Relaxed structures from a DFT study of an N dangling bond (backed by two Si and one Al) near the interface of Si3N4 on the polar faces of Al0.25Ga0.75N

They can include metastable forms and reference structures, such as a clean host or a free molecule. Learned potentials proposed many of the starting structures, and made any amorphous part.

A reaction's end (Al20Ga55H22N146Si50, net moment 1 μB), relaxed in r2SCAN:
293
Lattice="11.4786 0 0 -0.4415 11.4701 0 -0.3003 -0.2072 23.7841" pbc="T T T"
H 7.265 10.321 0.018
N 10.194 1.2 0.474
N 0.039 6.631 0.539
N 9.171 4.407 0.679
N 6.987 1.98 0.778
N 3.83 2.715 0.834
N 0.747 3.522 0.838
N 6.087 5.026 0.765
N 2.122 8.899 0.836
N 10.559 9.681 0.816
N 4.301 11.08 0.777
N 1.633 0.417 0.939
N 3.099 5.805 0.939
N 8.301 7.371 0.916
N 5.24 8.042 0.905
N 7.464 10.424 1.003
Ga 8.738 2.498 1.242
Ga 10.137 7.858 1.329
Al 9.246 10.968 1.31
Ga 6.533 0.279 1.424
Ga 3.355 0.894 1.437
Al 0.402 1.678 1.354
Ga 5.686 3.188 1.397
Ga 10.949 4.872 1.399
Ga 7.832 5.572 1.443
Al 4.76 6.269 1.447
Ga 1.789 7.049 1.372
Al 0.837 10.189 1.409
Ga 2.577 4.099 1.455
Ga 6.984 8.632 1.539
Ga 3.898 9.33 1.493
N 8.787 2.515 3.25
N 9.224 10.938 3.228
N 0.355 1.755 3.268
N 10.962 4.846 3.309
N 10.1 7.842 3.288
N 0.858 10.077 3.319
N 6.524 0.207 3.369
N 3.487 0.955 3.381
N 5.659 3.321 3.354
N 2.573 4.057 3.402
N 7.821 5.547 3.365
N 4.821 6.329 3.368
N 1.733 7.112 3.368
N 6.944 8.614 3.447
N 3.893 9.321 3.417
Ga 1.681 0.445 3.92
Ga 10.095 1.242 3.939
Ga 6.994 2.014 3.932
Ga 9.199 4.287 3.949
Al 3.039 5.829 3.924
Ga 10.544 9.649 3.927
Ga 3.899 2.754 3.987
Ga 0.802 3.518 3.965
Al 6.083 5.057 3.972
Ga -0.035 6.609 3.99
Ga 8.329 7.343 3.974
Al 5.213 8.079 4.011
Al 2.133 8.856 3.994
Ga 7.452 10.434 3.967
Ga 4.34 11.144 4.032
N 2.995 5.844 5.848
N 1.691 0.46 5.891
N 10.095 1.227 5.891
N 6.984 1.958 5.901
N 3.891 2.75 5.928
N 0.772 3.544 5.919
N 9.25 4.301 5.898
N 6.103 5.044 5.856
N -0.034 6.559 5.94
N 8.332 7.361 5.909
N 5.187 8.13 5.89
N 2.16 8.852 5.895
N 10.533 9.652 5.878
N 7.418 10.456 5.918
N 4.365 11.129 5.982
Al 6.543 0.212 6.532
Ga 8.759 2.499 6.51
Ga 5.665 3.26 6.532
Ga 2.566 4.052 6.524
Al 10.98 4.802 6.522
Ga 7.87 5.558 6.495
Ga 4.77 6.322 6.518
Al 1.718 7.096 6.493
Ga 10.11 7.874 6.531
Ga 6.972 8.644 6.504
Al 3.889 9.366 6.524
Ga 0.828 10.144 6.55
Ga 9.208 10.916 6.541
Ga 3.451 0.963 6.566
Ga 0.382 1.738 6.558
N 6.531 0.215 8.436
N 10.989 4.79 8.417
N 7.824 5.554 8.429
N 1.724 7.096 8.381
N 6.941 8.626 8.447
N 3.917 9.33 8.412
N 3.42 0.999 8.528
N 0.415 1.701 8.528
N 8.757 2.503 8.45
N 5.626 3.286 8.488
N 2.609 4.006 8.485
N 4.824 6.318 8.475
N 10.102 7.91 8.471
N 0.842 10.19 8.521
N 9.209 10.915 8.491
Ga 9.196 4.313 9.028
Al 6.103 5.035 9.047
Ga -0.042 6.604 9.027
Ga 8.31 7.36 9.015
Al 5.216 8.094 9.035
Ga 10.085 1.236 9.109
Ga 6.979 2 9.084
Al 3.895 2.755 9.104
Ga 0.839 3.517 9.134
Ga 3.019 5.816 9.092
Ga 2.152 8.858 9.119
Ga 7.425 10.408 9.083
Ga 4.304 11.129 9.077
Al 1.714 0.451 9.171
Ga 10.556 9.692 9.189
N 6.125 5.004 10.938
N -0.022 6.643 10.948
N 8.336 7.382 10.924
N 5.206 8.092 10.918
N 3.9 2.762 11.004
N 9.19 4.313 10.95
N 2.964 5.842 11.04
N 7.428 10.414 11.045
N 4.26 11.044 11.019
N 1.68 0.451 11.093
N 10.066 1.297 11.054
N 7.038 1.988 11.051
N 0.817 3.496 11.135
N 2.172 8.806 11.08
N 10.55 9.753 11.206
Ga 10.963 4.868 11.524
Ga 6.464 0.174 11.575
Al 8.783 2.58 11.576
Ga 5.668 3.233 11.613
Ga 7.855 5.621 11.581
Ga 4.782 6.279 11.561
Ga 10.091 7.9 11.602
Ga 6.975 8.599 11.565
Ga 3.469 0.963 11.72
Al 0.351 1.706 11.654
Al 1.667 7.07 11.681
Al 3.919 9.261 11.652
Ga 2.606 4.06 11.782
Ga 9.129 11.026 11.753
Ga 0.934 10.111 11.868
H 0.223 1.514 13.233
H 3.679 1.118 13.292
N 6.151 0.099 13.412
N 8.936 2.944 13.385
N 10.779 5.199 13.45
N 8.064 5.768 13.498
N 5.047 6.095 13.452
N 1.372 7.127 13.549
N 9.974 7.817 13.495
N 6.963 8.291 13.453
N 4.005 8.604 13.523
N 5.597 3.159 13.733
N 2.964 4.283 13.657
N 9.031 0.005 13.811
N 1.533 9.8 13.809
H 6.568 3.44 13.923
H -0.024 4.537 13.865
Si 9.141 4.566 13.933
Si 8.376 7.415 14.004
Si 5.455 7.636 14.034
Si -0.231 6.839 14.113
Si 4.565 4.664 14.213
H 0.448 2.655 14.29
Si 2.381 8.317 14.298
H 4.081 9.828 14.25
Si 5.68 1.408 14.444
H 9.33 10.979 14.362
Si 6.972 11.198 14.494
Si 8.856 1.729 14.572
H 3.992 10.568 14.772
N 0.557 3.395 14.998
Si 2.174 3.912 15.113
Si 0.88 10.586 15.103
N 7.29 1.402 15.195
N 1.52 0.793 15.367
N 10.658 10.647 15.54
N 9.204 4.318 15.602
N 3.366 2.741 15.705
N 5.675 7.665 15.749
N 8.455 7.851 15.715
N 4.675 0.478 15.764
N 10.108 1.842 15.772
N 6.595 10.185 15.792
N 4.71 4.836 15.95
N -0.392 6.791 15.869
Si 10.624 3.464 16.025
N 2.795 8.041 16.011
Si -0.102 0.804 16.141
Si 2.992 1.193 16.143
H 9.039 5.111 16.209
N 1.95 5.257 16.248
Si 7.027 8.586 16.29
Si 9.797 7.582 16.749
Si 4.361 7.933 16.743
Si 4.53 3.347 16.839
N 1.276 10.022 16.75
Si 5.296 10.854 16.807
H 6.431 2.069 16.936
Si 0.499 5.758 17.004
Si 3.442 5.4 17.055
Si -0.373 10.196 17.157
Si 2.499 9.161 17.448
N 4.238 9.584 17.384
N 11.076 4.211 17.469
N 5.669 2.334 17.57
H 6.808 6.045 17.691
N 2.582 1.356 17.79
N 10.292 8.914 17.797
N -0.146 0.314 17.867
N 9.395 6.432 17.944
N 6.858 0.121 18.047
N 4.055 6.705 17.955
N 7.074 8.769 18.008
N 3.489 4.006 18.056
H 2.026 0.618 18.196
N 0.603 6.748 18.444
H 8.754 2.135 18.489
Si 7.924 5.99 18.648
Si 7.376 10.355 18.745
Si 2.666 2.736 18.797
Si 10.06 3.886 18.906
Si 5.907 1.272 19.02
N 9.643 2.204 18.98
N 8.351 4.425 19.194
Si 10.565 6.51 19.226
N 2.105 8.849 19.191
Si 10.361 0.684 19.282
N 8.979 10.669 19.368
Si 10.11 9.293 19.501
Si 6.497 8.123 19.573
Si 4.27 6.279 19.676
N 4.974 -0.067 19.814
N 1.294 3.027 19.827
Si 1.602 7.268 19.796
N 10.926 4.976 19.934
N 3.812 2.299 19.975
N 5.422 4.904 20.017
N 2.561 5.859 20.13
N 7.495 6.86 20.102
N 4.89 7.924 20.13
N 6.396 2.479 20.225
N 9.898 7.768 20.175
N 6.639 9.75 20.179
Si 7.109 4.046 20.295
N 2.137 0.319 20.364
Si 1.715 10.062 20.436
Si 1.121 4.655 20.472
N -0.03 9.886 20.457
Si 4.89 3.372 20.61
Si 3.769 0.74 20.654
Si 4.778 9.732 20.663
Si 1.123 1.595 20.912
N 10.984 0.935 21.001
H -0.39 10.7 20.972
Si 8.692 7.371 21.325
N 0.704 7.368 21.418
H 0.163 8.232 21.378
N 3.134 9.878 21.533
Si 7.259 10.091 21.777
N 8.364 0.281 22.017
N 7.345 4.32 22.034
N 0.771 4.828 22.185
N 9.544 6.027 22.217
N 8.205 8.744 22.18
N 4.069 0.942 22.331
N 4.504 3.647 22.266
N 5.527 10.147 22.265
H 7.561 0.823 22.361
Si 9.803 1.256 22.377
N 1.665 2.296 22.397
N 10.105 3.035 22.378
H 5.47 6.141 22.392
Si -0.165 6.242 22.503
Si 8.955 4.404 22.689
Si 5.761 4.751 22.797
Si 4.046 10.828 22.813
Si 3.42 2.413 22.899
Si 0.367 3.35 22.899
H 1.898 8.671 23.598
H 10.206 9.45 23.576
H 7.943 7.324 23.689
H 4.969 7.894 23.669

A reaction's end (Al20Ga55H22N146Si50, net moment 1 μB), relaxed in r2SCAN:
293
Lattice="11.4786 0 0 -0.4415 11.4701 0 -0.3003 -0.2072 23.7841" pbc="T T T"
H 7.269 10.321 0.018
N 10.193 1.201 0.473
N 0.038 6.631 0.539
N 9.17 4.409 0.68
N 6.986 1.982 0.78
N 3.826 2.716 0.835
N 0.745 3.522 0.836
N 6.085 5.028 0.767
N 2.121 8.899 0.835
N 10.559 9.681 0.816
N 4.299 11.081 0.777
N 1.631 0.418 0.939
N 3.097 5.807 0.94
N 8.3 7.372 0.916
N 5.24 8.044 0.905
N 7.464 10.424 1.003
Ga 8.737 2.498 1.24
Ga 10.136 7.858 1.328
Al 9.246 10.969 1.31
Ga 6.532 0.279 1.421
Ga 3.354 0.895 1.437
Al 0.401 1.679 1.352
Ga 5.683 3.189 1.396
Ga 10.948 4.873 1.398
Ga 7.831 5.573 1.443
Al 4.759 6.271 1.446
Ga 1.788 7.05 1.371
Al 0.836 10.189 1.408
Ga 2.574 4.1 1.455
Ga 6.983 8.634 1.538
Ga 3.897 9.332 1.492
N 8.788 2.516 3.249
N 9.226 10.938 3.227
N 0.356 1.756 3.268
N 10.962 4.847 3.309
N 10.101 7.843 3.288
N 0.858 10.078 3.319
N 6.524 0.208 3.367
N 3.487 0.956 3.381
N 5.658 3.322 3.354
N 2.573 4.059 3.402
N 7.822 5.548 3.365
N 4.821 6.331 3.368
N 1.733 7.114 3.367
N 6.945 8.615 3.446
N 3.893 9.322 3.416
Ga 1.681 0.446 3.92
Ga 10.096 1.242 3.938
Ga 6.995 2.014 3.928
Ga 9.2 4.288 3.948
Al 3.039 5.832 3.923
Ga 10.545 9.65 3.927
Ga 3.898 2.755 3.986
Ga 0.802 3.519 3.964
Al 6.084 5.059 3.97
Ga -0.035 6.611 3.99
Ga 8.33 7.345 3.972
Al 5.213 8.08 4.01
Al 2.134 8.858 3.993
Ga 7.453 10.436 3.965
Ga 4.341 11.145 4.031
N 2.997 5.847 5.848
N 1.692 0.461 5.892
N 10.098 1.228 5.89
N 6.987 1.959 5.898
N 3.892 2.751 5.928
N 0.773 3.545 5.919
N 9.252 4.302 5.897
N 6.104 5.047 5.855
N -0.031 6.56 5.941
N 8.334 7.362 5.908
N 5.189 8.133 5.889
N 2.161 8.854 5.894
N 10.535 9.652 5.878
N 7.422 10.457 5.916
N 4.367 11.131 5.981
Al 6.545 0.213 6.528
Ga 8.763 2.5 6.507
Ga 5.668 3.261 6.525
Ga 2.567 4.055 6.521
Al 10.982 4.803 6.521
Ga 7.873 5.559 6.492
Ga 4.772 6.325 6.516
Al 1.72 7.099 6.495
Ga 10.112 7.875 6.53
Ga 6.975 8.646 6.501
Al 3.89 9.369 6.523
Ga 9.211 10.917 6.54
Ga 3.453 0.963 6.565
Ga 0.385 1.739 6.559
Ga 0.831 10.145 6.552
N 6.537 0.215 8.431
N 8.762 2.503 8.448
N 10.993 4.791 8.418
N 7.828 5.555 8.427
N 1.727 7.1 8.384
N 6.944 8.629 8.444
N 3.918 9.333 8.409
N 3.423 1.001 8.529
N 0.42 1.702 8.532
N 5.632 3.287 8.48
N 2.611 4.013 8.482
N 4.827 6.322 8.476
N 10.105 7.911 8.472
N 0.845 10.191 8.523
N 9.214 10.916 8.491
Ga 9.2 4.311 9.023
Al 6.107 5.036 9.038
Ga -0.038 6.605 9.028
Ga 8.312 7.362 9.011
Al 5.217 8.103 9.031
Ga 10.09 1.236 9.109
Ga 6.982 2 9.075
Al 3.899 2.761 9.091
Ga 0.844 3.519 9.134
Ga 3.022 5.82 9.091
Ga 2.157 8.862 9.129
Ga 7.43 10.41 9.08
Ga 4.31 11.128 9.078
Al 1.719 0.451 9.174
Ga 10.559 9.693 9.19
N 9.193 4.309 10.948
N 6.131 5.002 10.932
N -0.019 6.641 10.95
N 8.336 7.38 10.921
N 5.208 8.101 10.913
N 7.043 1.988 11.041
N 3.908 2.78 10.988
N 2.976 5.848 11.046
N 7.435 10.413 11.044
N 4.268 11.041 11.012
N 1.684 0.447 11.1
N 10.072 1.296 11.056
N 0.827 3.5 11.141
N 2.168 8.808 11.088
N 10.548 9.749 11.209
Ga 10.964 4.867 11.523
Ga 4.794 6.291 11.538
Ga 6.468 0.175 11.566
Al 8.785 2.575 11.573
Ga 5.675 3.229 11.602
Ga 7.86 5.618 11.565
Ga 10.09 7.896 11.599
Ga 6.974 8.601 11.557
Ga 3.479 0.976 11.703
Al 0.358 1.707 11.657
Al 1.669 7.069 11.695
Al 3.91 9.243 11.707
Ga 2.62 4.066 11.775
Ga 9.132 11.024 11.758
Ga 0.928 10.1 11.877
H 0.224 1.527 13.237
H 3.676 1.257 13.257
N 6.191 0.123 13.41
N 8.917 2.934 13.385
N 10.744 5.188 13.446
N 5.135 6.033 13.446
N 6.937 8.272 13.444
N 8.026 5.754 13.5
N 9.946 7.794 13.49
N 3.947 8.347 13.473
H 3.314 10.59 13.513
H 4.058 10.71 13.477
N 1.342 7.079 13.557
N 5.62 3.136 13.749
N 2.995 4.318 13.666
N 9.047 -0.005 13.813
N 1.485 9.726 13.829
H 6.597 3.408 13.92
H -0.057 4.527 13.862
Si 9.118 4.552 13.935
Si 8.351 7.41 14.009
Si 5.436 7.634 14.044
Si -0.257 6.822 14.116
Si 4.599 4.597 14.246
H 0.463 2.663 14.287
Si 2.381 8.255 14.304
H 9.35 10.976 14.368
Si 5.689 1.388 14.487
Si 6.99 11.193 14.503
Si 8.867 1.719 14.577
N 0.565 3.411 14.988
Si 2.177 3.934 15.125
Si 0.88 10.561 15.114
N 7.312 1.388 15.218
N 1.544 0.774 15.358
N 10.657 10.651 15.541
N 9.197 4.31 15.603
N 3.365 2.76 15.7
N 8.438 7.845 15.715
N 4.689 0.509 15.765
N 10.133 1.845 15.76
N 5.666 7.653 15.753
N 6.583 10.174 15.784
N -0.408 6.786 15.871
Si 10.629 3.467 16.022
N 4.725 4.836 15.966
N 2.785 8.025 16.024
Si -0.077 0.805 16.136
Si 3.035 1.185 16.117
H 9.031 5.1 16.212
N 1.952 5.27 16.255
Si 7.013 8.583 16.297
Si 4.353 7.936 16.748
Si 9.783 7.579 16.751
N 1.259 10.007 16.762
Si 5.262 10.87 16.768
Si 4.534 3.346 16.858
H 6.436 2.088 16.953
Si 0.493 5.764 17.007
Si 3.445 5.403 17.067
Si -0.388 10.196 17.159
N 4.224 9.589 17.371
N 11.076 4.215 17.466
Si 2.489 9.156 17.452
N 5.697 2.379 17.601
H 6.799 6.04 17.698
N 2.598 1.359 17.769
N 10.271 8.914 17.794
N -0.146 0.317 17.865
N 9.384 6.429 17.947
N 6.841 0.119 18.034
N 4.06 6.706 17.963
N 7.064 8.765 18.01
N 3.48 4.007 18.06
H 2.055 0.609 18.172
N 0.594 6.754 18.445
H 8.744 2.138 18.491
Si 7.915 5.987 18.655
Si 7.36 10.359 18.736
Si 2.661 2.729 18.792
Si 10.056 3.887 18.904
Si 5.909 1.273 19.018
N 9.638 2.206 18.972
N 8.346 4.424 19.201
Si 10.556 6.512 19.228
N 2.103 8.846 19.196
Si 10.355 0.685 19.275
N 8.968 10.673 19.36
Si 10.096 9.295 19.499
Si 6.491 8.125 19.577
Si 4.268 6.279 19.684
N 4.97 -0.065 19.816
N 1.286 3.024 19.82
Si 1.596 7.268 19.799
N 10.922 4.977 19.931
N 3.801 2.301 19.98
N 5.417 4.901 20.022
N 2.555 5.859 20.13
N 7.488 6.861 20.106
N 4.885 7.925 20.137
N 6.391 2.472 20.242
N 9.891 7.769 20.175
N 6.633 9.754 20.177
Si 7.104 4.039 20.3
N 2.133 0.319 20.359
Si 1.709 10.062 20.435
Si 1.117 4.652 20.469
N -0.038 9.888 20.451
Si 4.885 3.369 20.615
Si 3.764 0.741 20.654
Si 4.772 9.736 20.663
Si 1.117 1.595 20.907
N 10.978 0.936 20.997
H -0.397 10.703 20.964
Si 8.686 7.373 21.327
N 0.698 7.369 21.419
H 0.156 8.233 21.377
N 3.128 9.88 21.535
Si 7.253 10.094 21.775
N 8.359 0.283 22.016
N 7.341 4.322 22.038
N 0.767 4.828 22.183
N 9.54 6.029 22.218
N 8.199 8.747 22.18
H 7.555 0.829 22.35
N 4.062 0.943 22.332
N 4.498 3.649 22.27
N 5.522 10.149 22.265
Si 9.799 1.257 22.374
N 1.659 2.295 22.394
N 10.1 3.036 22.378
H 5.464 6.142 22.394
Si -0.169 6.242 22.503
Si 8.951 4.405 22.69
Si 5.757 4.752 22.797
Si 4.041 10.829 22.813
Si 3.413 2.414 22.899
Si 0.362 3.35 22.897
H 1.897 8.673 23.598
H 10.206 9.451 23.575
H 7.942 7.324 23.689
H 4.969 7.896 23.668

A reaction's end (Al20Ga55H22N146Si50, net moment 1 μB), relaxed in r2SCAN:
293
Lattice="11.4786 0 0 -0.4415 11.4701 0 -0.3003 -0.2072 23.7841" pbc="T T T"
H 7.247 10.327 0.023
N 10.194 1.194 0.481
N 0.044 6.623 0.531
N 9.171 4.399 0.68
N 6.988 1.975 0.779
N 3.832 2.71 0.83
N 0.75 3.515 0.834
N 6.085 5.021 0.759
N 2.123 8.895 0.834
N 10.559 9.676 0.814
N 4.302 11.076 0.779
N 1.633 0.413 0.941
N 3.1 5.801 0.937
N 8.3 7.365 0.914
N 5.241 8.038 0.904
N 7.462 10.42 1.005
Ga 8.738 2.493 1.244
Ga 10.138 7.851 1.321
Al 9.245 10.962 1.31
Ga 6.532 0.276 1.428
Ga 3.356 0.89 1.435
Al 0.403 1.674 1.355
Ga 5.687 3.184 1.395
Ga 10.951 4.867 1.393
Ga 7.831 5.567 1.438
Al 4.761 6.265 1.443
Ga 1.79 7.045 1.367
Al 0.836 10.184 1.407
Ga 2.578 4.093 1.45
Ga 6.984 8.627 1.538
Ga 3.898 9.325 1.492
N 9.222 10.935 3.227
N 0.354 1.753 3.268
N 8.785 2.513 3.25
N 10.961 4.844 3.305
N 10.099 7.839 3.283
N 0.857 10.074 3.317
N 6.522 0.206 3.372
N 3.487 0.953 3.38
N 5.658 3.32 3.352
N 2.573 4.055 3.398
N 7.82 5.545 3.361
N 4.82 6.327 3.365
N 1.733 7.11 3.364
N 6.943 8.611 3.446
N 3.893 9.318 3.416
Ga 1.68 0.443 3.916
Ga 10.093 1.239 3.937
Ga 6.992 2.013 3.931
Ga 9.198 4.286 3.945
Al 3.038 5.827 3.92
Ga 10.543 9.646 3.922
Ga 3.898 2.753 3.984
Ga 0.801 3.517 3.96
Al 6.082 5.056 3.969
Ga -0.036 6.608 3.984
Ga 8.328 7.341 3.969
Al 5.211 8.077 4.01
Al 2.133 8.854 3.991
Ga 7.45 10.432 3.965
Ga 4.338 11.142 4.032
N 2.993 5.845 5.845
N 1.688 0.46 5.887
N 10.091 1.228 5.888
N 6.981 1.959 5.9
N 3.89 2.751 5.926
N 0.77 3.546 5.914
N 9.247 4.302 5.895
N 6.1 5.044 5.854
N -0.035 6.56 5.934
N 8.329 7.362 5.906
N 5.185 8.131 5.89
N 2.159 8.853 5.892
N 10.53 9.652 5.873
N 7.415 10.457 5.917
N 4.363 11.13 5.982
Al 6.541 0.214 6.529
Ga 8.756 2.501 6.507
Ga 5.663 3.261 6.532
Ga 2.564 4.053 6.52
Al 10.978 4.805 6.515
Ga 7.867 5.56 6.491
Ga 4.768 6.322 6.515
Al 1.716 7.097 6.488
Ga 10.107 7.875 6.525
Ga 6.97 8.645 6.502
Al 3.887 9.367 6.524
Ga 0.825 10.145 6.543
Ga 9.204 10.916 6.537
Ga 3.448 0.964 6.561
Ga 0.38 1.74 6.55
N 6.529 0.22 8.433
N 8.751 2.508 8.447
N 10.987 4.797 8.41
N 7.818 5.559 8.426
N 1.721 7.101 8.377
N 6.936 8.631 8.446
N 3.914 9.335 8.415
N 3.416 1.003 8.523
N 0.411 1.705 8.518
N 5.625 3.288 8.49
N 2.607 4.01 8.48
N 4.82 6.321 8.474
N 10.098 7.914 8.466
N 0.837 10.193 8.513
N 9.203 10.917 8.488
Ga 9.194 4.319 9.017
Al 6.099 5.038 9.046
Ga -0.045 6.61 9.022
Ga 8.308 7.366 9.01
Al 5.214 8.095 9.03
Ga 10.082 1.239 9.098
Ga 6.976 2.001 9.088
Al 3.891 2.758 9.101
Ga 0.835 3.521 9.125
Ga 3.013 5.819 9.089
Ga 2.144 8.864 9.113
Ga 7.419 10.414 9.085
Ga 4.303 11.14 9.071
Al 1.708 0.456 9.161
Ga 10.551 9.696 9.184
N 9.189 4.327 10.937
N 6.118 5.01 10.941
N -0.023 6.655 10.943
N 8.333 7.391 10.919
N 5.2 8.095 10.919
N 10.061 1.302 11.037
N 3.897 2.765 11.001
N 2.956 5.849 11.037
N 7.419 10.421 11.048
N 4.259 11.058 11.015
N 1.669 0.456 11.076
N 7.037 1.988 11.062
N 0.812 3.503 11.123
N 2.167 8.819 11.081
N 10.544 9.759 11.198
Ga 10.964 4.878 11.516
Ga 6.455 0.178 11.602
Al 0.343 1.713 11.641
Al 8.789 2.592 11.561
Ga 5.664 3.234 11.613
Ga 7.854 5.629 11.571
Ga 4.773 6.281 11.558
Ga 10.089 7.908 11.601
Ga 6.975 8.605 11.563
Al 3.914 9.277 11.603
Ga 3.45 0.969 11.719
Al 1.662 7.083 11.677
Ga 9.127 11.034 11.746
Ga 2.598 4.061 11.777
Ga 0.92 10.129 11.873
H 0.212 1.514 13.213
H 3.61 1.091 13.287
N 8.976 2.967 13.363
N 10.789 5.23 13.435
N 6.111 0.057 13.454
N 8.06 5.777 13.485
N 4.994 6.127 13.46
N 1.387 7.175 13.549
N 9.977 7.832 13.496
N 6.968 8.298 13.454
N 2.958 4.274 13.649
N 4.035 8.724 13.559
N 5.612 3.167 13.728
N 9.052 0.006 13.781
N 1.492 9.853 13.824
H 6.577 3.475 13.912
H -0.025 4.556 13.865
Si 9.155 4.59 13.918
H 4.25 9.656 13.949
Si 8.383 7.419 14.004
Si 5.472 7.64 14.043
Si -0.222 6.859 14.113
Si 4.551 4.664 14.206
H 0.423 2.658 14.294
Si 2.348 8.387 14.322
H 9.348 10.971 14.338
Si 5.748 1.429 14.472
Si 8.896 1.741 14.532
Si 6.999 11.196 14.494
N 0.525 3.435 14.961
N 7.35 1.415 15.149
Si 2.163 3.88 15.103
Si 0.867 10.676 15.135
N 1.332 0.9 15.401
H 2.855 11.201 15.358
N 9.207 4.354 15.586
N 10.608 10.631 15.563
N 3.336 2.671 15.671
N 8.459 7.826 15.721
N 10.056 1.872 15.798
N 5.676 7.678 15.754
N 6.66 10.188 15.809
N 4.909 0.659 15.909
N 4.702 4.784 15.937
N -0.379 6.793 15.869
Si 10.614 3.482 16.015
N 2.787 8.087 16.012
Si 2.926 1.094 16.076
Si -0.208 0.794 16.183
H 9.037 5.144 16.192
N 1.96 5.247 16.235
Si 7.046 8.579 16.303
Si 4.354 7.947 16.745
Si 4.502 3.277 16.805
Si 9.805 7.57 16.756
N 1.235 10.043 16.771
Si 5.38 10.877 16.832
H 6.503 2.143 16.993
Si 3.453 5.363 17.049
Si 0.511 5.749 16.998
Si -0.411 10.183 17.165
N 4.253 9.621 17.348
Si 2.499 9.213 17.439
N 11.078 4.201 17.467
N 5.703 2.357 17.594
H 6.814 6.038 17.692
N 2.607 1.288 17.766
N 10.276 8.894 17.818
N -0.199 0.295 17.893
N 9.403 6.415 17.947
N 4.059 6.688 17.933
N 3.477 3.958 18.028
N 7.078 8.762 18.019
N 6.911 0.126 18.087
H 2.052 0.559 18.186
N 0.608 6.738 18.44
H 8.761 2.118 18.502
Si 7.932 5.976 18.648
Si 2.665 2.678 18.767
Si 7.397 10.337 18.78
Si 10.065 3.868 18.909
Si 5.92 1.261 19.041
N 9.637 2.191 19.016
N 8.355 4.412 19.195
Si 10.574 6.492 19.228
N 2.12 8.847 19.182
Si 10.349 0.665 19.317
N 8.985 10.639 19.423
Si 10.119 9.27 19.523
Si 6.501 8.103 19.579
Si 4.273 6.264 19.66
N 4.99 -0.087 19.821
N 1.307 2.997 19.819
Si 1.614 7.258 19.781
N 10.939 4.956 19.931
N 3.828 2.271 19.951
N 5.422 4.89 20.003
N 2.569 5.841 20.111
N 7.501 6.843 20.105
N 4.889 7.907 20.12
N 6.403 2.47 20.239
N 9.909 7.742 20.187
N 6.641 9.724 20.197
Si 7.111 4.037 20.296
N 2.145 0.301 20.367
Si 1.725 10.046 20.439
Si 1.135 4.63 20.459
N -0.017 9.863 20.474
Si 4.887 3.361 20.597
Si 3.778 0.722 20.651
Si 4.787 9.714 20.672
Si 1.129 1.577 20.913
N 10.991 0.915 21.022
H -0.377 10.677 20.99
Si 8.699 7.348 21.331
N 0.722 7.35 21.411
H 0.186 8.218 21.379
N 3.143 9.862 21.538
Si 7.267 10.068 21.791
N 8.369 0.261 22.031
N 7.345 4.315 22.034
N 0.784 4.811 22.176
N 9.553 6.007 22.216
N 8.211 8.718 22.191
N 4.076 0.932 22.329
N 4.499 3.638 22.254
N 5.533 10.128 22.277
H 7.567 0.8 22.383
Si 9.807 1.243 22.388
N 1.67 2.281 22.396
N 10.107 3.023 22.381
H 5.463 6.13 22.383
Si -0.152 6.225 22.493
Si 8.957 4.39 22.689
Si 5.758 4.742 22.79
Si 4.051 10.818 22.816
Si 3.422 2.402 22.895
Si 0.372 3.337 22.894
H 1.9 8.668 23.596
H 10.206 9.446 23.574
H 7.942 7.326 23.687
H 4.97 7.892 23.668
